Relaxed surfaces of ZrSbCa (P4/nmm)

Miller indices refer to the conventional cell with roughly a = 4.4 Å, c = 8.3 Å. A slab's termination, or an adsorbate's site, needn't be the most stable one. Unless it was free, the lattice is the bulk crystal's, which may come from another functional.

A (001) slab (4 Ca, 4 Sb and 4 Zr atoms), relaxed in r2SCAN:
12
Lattice="4.3953 0 0 0 4.3953 0 0 0 29.0484" pbc="T T F"
Ca 0 2.198 7.566
Sb 2.198 0 8.208
Zr 0 0 10.364
Zr 2.198 2.198 10.364
Sb 0 2.198 12.507
Ca 2.198 0 13.225
Ca 0 2.198 15.824
Sb 2.198 0 16.541
Zr 0 0 18.685
Zr 2.198 2.198 18.685
Sb 0 2.198 20.841
Ca 2.198 0 21.482
